Relaxed structures: GaAs0.25Sb0.75/Al0.4375Ga0.5625As0.5Sb0.5 on InAs(001)

Each layer is strained to the substrate's lattice, and an alloy is one quasirandom cell.

Bulk Al0.4375Ga0.5625As0.5Sb0.5, strained in its (001) plane (7 Al, 8 As, 9 Ga and 8 Sb atoms), relaxed in r2SCAN+rVV10:
32
Lattice="8.6069 0 0 0 8.6069 0 0 0 11.4118" pbc="T T T"
Ga 4.207 4.308 0.633
Ga 0.109 4.417 0.709
Ga 4.297 8.597 0.706
Al 0.005 8.497 0.805
As 2.188 4.341 2.086
Sb 6.432 4.315 2.098
As 2.184 8.574 2.079
As 6.421 8.566 2.074
Al 2.165 2.147 3.336
Ga 6.446 2.02 3.462
Al 2.263 6.467 3.45
Al 6.327 6.574 3.556
Sb 0.035 2.106 4.927
Sb 4.275 2.127 4.944
Sb 0.025 6.491 4.927
As 4.261 6.496 4.934
Ga 4.299 4.421 6.321
Al 0.002 4.3 6.413
Ga 4.198 8.503 6.425
Al 0.136 8.598 6.534
Sb 2.193 4.325 7.904
Sb 6.412 4.338 7.905
As 2.2 8.568 7.918
Sb 6.424 8.584 7.899
Ga 2.261 2.045 9.287
Ga 6.32 2.152 9.382
Al 2.168 6.56 9.393
Ga 6.444 6.468 9.469
Sb 0.019 2.135 10.745
As 4.26 2.123 10.761
As 0.03 6.493 10.752
As 4.28 6.482 10.755

A superlattice of the two layers (11 Al, 18 As, 37 Ga and 30 Sb atoms), relaxed in r2SCAN:
96
Lattice="8.6069 0 0 0 8.6069 0 0 0 34.8583" pbc="T T T"
Ga 8.603 4.316 0.668
Ga 4.297 4.379 0.654
Ga 4.184 8.549 0.769
Ga 0.122 8.593 0.797
Sb 2.139 4.309 2.186
Sb 6.46 4.308 2.188
As 2.145 8.598 2.239
Sb 6.463 8.595 2.19
Ga 2.138 6.537 3.641
Ga 2.078 2.068 3.656
Ga 6.537 2.14 3.715
Ga 6.459 6.456 3.707
As 0.013 2.13 5.108
Sb 4.296 2.134 5.136
Sb 0.01 6.462 5.201
Sb 4.286 6.463 5.194
Ga 0.001 0.124 6.603
Ga 0.013 4.164 6.584
Ga 4.303 0.026 6.691
Ga 4.293 4.266 6.673
Sb 2.134 0.049 8.17
Sb 6.474 0.052 8.168
Sb 2.134 4.237 8.167
Sb 6.473 4.245 8.17
Ga 2.134 6.445 9.596
Ga 6.475 6.466 9.617
Ga 2.153 2.144 9.781
Ga 6.453 2.133 9.795
As 0.014 2.135 11.123
As 4.288 2.136 11.132
Sb 0.014 6.462 11.132
Sb 4.291 6.461 11.13
Ga 0.007 4.19 12.508
Ga 4.3 4.176 12.541
Ga 0.077 0.105 12.569
Ga 4.218 0.12 12.599
As 2.126 0.072 13.992
Sb 6.474 0.056 14.046
Sb 6.479 4.232 14.047
Sb 2.134 4.257 14.044
Ga 2.141 6.59 15.36
Ga 2.058 2.042 15.533
Ga 6.464 6.448 15.475
Ga 6.582 2.14 15.66
Sb 4.268 6.489 16.937
Sb 4.281 2.121 16.992
Sb 0.036 6.485 16.951
As 0.054 2.115 17.053
Ga 0.114 4.242 18.391
Ga 4.187 4.309 18.429
Al 0.015 0.066 18.498
Ga 4.303 8.604 18.52
As 2.154 4.313 19.846
Sb 6.452 4.302 19.836
As 2.159 8.599 19.842
As 6.457 8.602 19.833
Al 2.165 2.147 21.123
Ga 6.445 2.035 21.241
Al 2.219 6.467 21.188
Al 6.373 6.579 21.282
As 4.266 6.5 22.632
Sb 0.033 2.114 22.705
Sb 4.276 2.134 22.716
Sb 0.025 6.495 22.71
Ga 4.299 4.443 24.062
Al 0.002 4.304 24.186
Ga 4.199 8.494 24.163
Al 0.134 8.606 24.304
Sb 2.199 4.334 25.66
Sb 6.406 4.347 25.661
As 2.204 8.567 25.673
Sb 6.418 8.583 25.655
Ga 2.266 2.049 27.04
Ga 6.316 2.156 27.135
Ga 6.44 6.472 27.228
Al 2.167 6.564 27.152
Sb 0.018 2.135 28.502
As 4.261 2.126 28.518
As 0.028 6.496 28.508
As 4.277 6.484 28.512
Ga 4.207 4.312 29.802
Ga 0.106 4.422 29.88
Ga 4.295 8.599 29.873
Al 0.003 8.494 29.975
As 2.184 8.57 31.247
As 6.415 8.562 31.244
As 2.19 4.347 31.255
Sb 6.427 4.322 31.274
Al 2.158 2.148 32.49
Ga 6.446 2.018 32.625
Al 2.278 6.469 32.628
Al 6.305 6.578 32.739
Sb 0.035 2.111 34.081
Sb 4.265 2.125 34.092
Sb 0.024 6.496 34.065
As 4.255 6.499 34.157
